Relaxed structures: Zn3Sb2P4

In Zn3Sb2P4, every Zn atom was replaced by Mg, Cu or Hg. Each began in the structure of Zn3Sb2P4, and the atoms and the lattice relaxed within its symmetry.

Zn3Sb2P4 (P-43m), relaxed in r2SCAN (VASP):
{"group": "P-43m", "cell": {"a": 5.969}, "sites": [["P", "4e", 0.2459, 0.2459, 0.2459], ["Sb", "1a", 0, 0, 0], ["Sb", "1b", 0.5, 0.5, 0.5], ["Zn", "3d", 0, 0, 0.5]]}

Zn3Sb2P4 (P-43m), relaxed in PBEsol (GPAW):
{"group": "P-43m", "cell": {"a": 5.927}, "sites": [["P", "4e", 0.2468, 0.2468, 0.2468], ["Sb", "1a", 0, 0, 0], ["Sb", "1b", 0.5, 0.5, 0.5], ["Zn", "3d", 0, 0, 0.5]]}

Cu3Sb2P4 (P-43m), unstable to distortion according to a learned potential, relaxed in PBEsol (GPAW):
{"group": "P-43m", "cell": {"a": 5.723}, "sites": [["Cu", "3d", 0, 0, 0.5], ["P", "4e", 0.2502, 0.2502, 0.2502], ["Sb", "1a", 0, 0, 0], ["Sb", "1b", 0.5, 0.5, 0.5]]}

Hg3Sb2P4 (P-43m), relaxed in PBEsol (GPAW):
{"group": "P-43m", "cell": {"a": 6.171}, "sites": [["Hg", "3d", 0, 0, 0.5], ["P", "4e", 0.2517, 0.2517, 0.2517], ["Sb", "1a", 0, 0, 0], ["Sb", "1b", 0.5, 0.5, 0.5]]}
